Relaxed surfaces of TiW5 (Cmmm)

Miller indices refer to the conventional cell with roughly a = 4.5 Å, b = 13.5 Å, c = 3.2 Å. A slab's termination, or an adsorbate's site, needn't be the most stable one. Unless it was free, the lattice is the bulk crystal's, which may come from another functional.

A (010) slab (2 Ti and 10 W atoms), relaxed in r2SCAN with the first 4 atoms held:
12
Lattice="3.1552 0 0 0 4.4876 0 0 0 25.9293" pbc="T T F"
W 1.578 2.244 11.819
W 0 0 11.853
W 1.578 0 14.076
Ti 0 2.244 14.076
Ti 0 0 7.4
W 1.578 2.244 7.445
W 1.578 0 9.614
W 0 2.244 9.586
W 0 0 16.306
W 1.578 2.244 16.354
W 1.578 0 18.497
W 0 2.244 18.482

A (131) slab (5 Ti and 25 W atoms), relaxed in r2SCAN:
30
Lattice="5.4857 0 0 -0.0208 7.7438 0 0 0 23.7036" pbc="T T F"
W 4.603 1.232 7.437
Ti 0.019 3.871 7.357
W 2.752 3.894 7.427
W 0.933 6.496 7.436
W 1.873 1.316 7.471
W 3.676 6.453 7.452
W 0.04 0.01 9.627
W 0.953 2.586 9.604
Ti 3.703 2.59 9.613
W 1.85 5.149 9.599
W 4.599 5.18 9.615
W 2.761 7.724 9.602
W 0.045 3.868 11.848
W 0.947 6.434 11.847
Ti 1.877 1.292 11.852
W 4.62 1.292 11.852
W 2.786 3.893 11.857
W 3.688 6.459 11.856
W 0.972 2.603 14.101
W 3.714 2.573 14.077
W 4.62 5.147 14.088
W 1.884 5.179 14.105
Ti 0.03 7.737 14.09
W 2.78 7.741 14.1
W 1.881 1.267 16.233
W 4.637 1.351 16.266
W 2.8 3.831 16.268
W 0.057 3.874 16.252
W 0.981 6.433 16.277
Ti 3.715 6.456 16.346

A (110) slab (8 Ti and 40 W atoms), relaxed in r2SCAN:
48
Lattice="3.1552 0 0 0 14.1438 0 0 0 31.7628" pbc="T T F"
Ti 0 14.068 7.53
W 1.578 4.869 8.239
W 1.578 11.996 8.156
W 0 2.885 8.814
W 0 9.913 8.855
W 1.578 7.803 9.428
W 1.578 0.716 9.488
W 0 5.692 10.186
W 0 12.723 10.226
W 1.578 3.574 10.917
W 1.578 10.61 10.909
Ti 0 1.418 11.624
Ti 0 8.496 11.609
W 1.578 6.368 12.329
W 1.578 13.422 12.349
W 0 4.252 13.047
W 0 11.31 13.067
W 1.578 2.137 13.749
W 1.578 9.199 13.751
W 0 0.031 14.457
W 0 7.099 14.456
W 1.578 4.993 15.158
W 1.578 12.058 15.164
Ti 0 2.855 15.873
Ti 0 9.913 15.89
W 1.578 0.709 16.599
W 1.578 7.774 16.605
W 0 5.668 17.307
W 0 12.737 17.305
W 1.578 3.568 18.012
W 1.578 10.63 18.014
W 0 1.458 18.696
W 0 8.515 18.716
W 1.578 6.399 19.434
W 1.578 13.489 19.414
Ti 0 11.349 20.139
Ti 0 4.271 20.154
W 1.578 9.193 20.846
W 1.578 2.157 20.853
W 0 0.044 21.536
W 0 7.076 21.577
W 1.578 4.964 22.335
W 1.578 12.051 22.275
W 0 2.854 22.908
W 0 9.882 22.948
W 1.578 7.898 23.524
W 1.578 0.771 23.607
Ti 0 12.843 24.232

A (100) slab (5 Ti and 25 W atoms), relaxed in r2SCAN:
30
Lattice="3.1552 0 0 0 13.413 0 0 0 23.7151" pbc="T T F"
Ti 0 0 7.355
W 1.578 2.292 7.421
W 1.578 6.706 7.418
W 1.578 11.121 7.421
W 0 4.484 7.458
W 0 8.929 7.458
W 1.578 0 9.588
W 0 2.218 9.601
W 1.578 4.457 9.611
Ti 0 6.706 9.635
W 1.578 8.956 9.611
W 0 11.195 9.601
Ti 0 0 11.858
W 1.578 2.256 11.858
W 0 4.474 11.858
W 1.578 6.706 11.858
W 0 8.939 11.858
W 1.578 11.157 11.858
W 1.578 0 14.128
W 0 2.218 14.114
W 1.578 4.457 14.104
Ti 0 6.706 14.081
W 1.578 8.956 14.104
W 0 11.195 14.114
W 1.578 2.292 16.294
W 0 4.484 16.257
W 1.578 6.706 16.297
W 0 8.929 16.257
W 1.578 11.121 16.294
Ti 0 0 16.36

A (151) slab (12 Ti and 60 W atoms), relaxed in r2SCAN:
72
Lattice="5.4857 0 0 -1.8978 18.6133 0 0 0 25.8997" pbc="T T F"
Ti 5.365 0.12 7.457
W 2.617 0.179 7.563
W 3.644 2.55 8.107
W 0.886 2.57 8.071
W -0.1 11.899 8.17
W 2.639 11.877 8.178
W 0.806 14.294 8.618
W 1.824 5.01 8.713
W 4.56 4.958 8.662
W 3.557 14.344 8.669
Ti -0.044 7.507 9.173
W -0.919 16.807 9.156
Ti 1.817 16.823 9.184
W 2.694 7.509 9.268
W 0.914 10.021 9.81
W 3.656 9.981 9.824
W 1.818 0.72 9.865
W 4.571 0.744 9.881
W -0.006 3.245 10.512
W 2.733 3.227 10.483
W -0.945 12.513 10.459
W 1.797 12.533 10.488
W 2.709 15.043 11.049
W 0.91 5.741 11.093
Ti 3.658 5.743 11.103
Ti -0.035 15.049 11.053
W 1.821 8.22 11.678
W 4.574 8.244 11.697
W 3.616 17.535 11.694
W 0.876 17.551 11.721
W -0.013 10.725 12.328
W 2.73 10.703 12.299
W 0.928 1.412 12.36
W 3.67 1.437 12.36
W 0.886 13.242 12.945
Ti 3.627 13.246 12.939
Ti 1.838 3.937 12.96
W 4.579 3.941 12.955
W 1.795 15.746 13.539
W -0.949 15.771 13.54
W -0.008 6.457 13.571
W 2.735 6.48 13.601
W 0.891 8.938 14.202
W 3.644 8.963 14.221
W 2.691 18.245 14.179
W -0.049 18.261 14.205
Ti 0.014 2.134 14.847
W -0.93 11.442 14.807
Ti 1.807 11.439 14.797
W 2.756 2.14 14.851
W 3.668 4.65 15.411
W 0.924 4.669 15.441
W -0.015 13.937 15.387
W 2.732 13.956 15.416
W 0.894 16.439 16.019
W 3.647 16.462 16.034
W 1.809 7.202 16.076
W 4.551 7.161 16.09
W 2.771 9.674 16.632
W 0.898 0.376 16.744
Ti 3.648 0.359 16.716
Ti 0.023 9.676 16.727
W 1.908 2.839 17.231
W 0.905 12.224 17.238
W 3.641 12.173 17.186
W 4.659 2.889 17.281
W 0.079 5.284 17.729
W 2.826 5.306 17.722
W -0.907 14.613 17.829
W 1.821 14.633 17.792
W 2.848 17.004 18.336
Ti 0.1 17.063 18.443
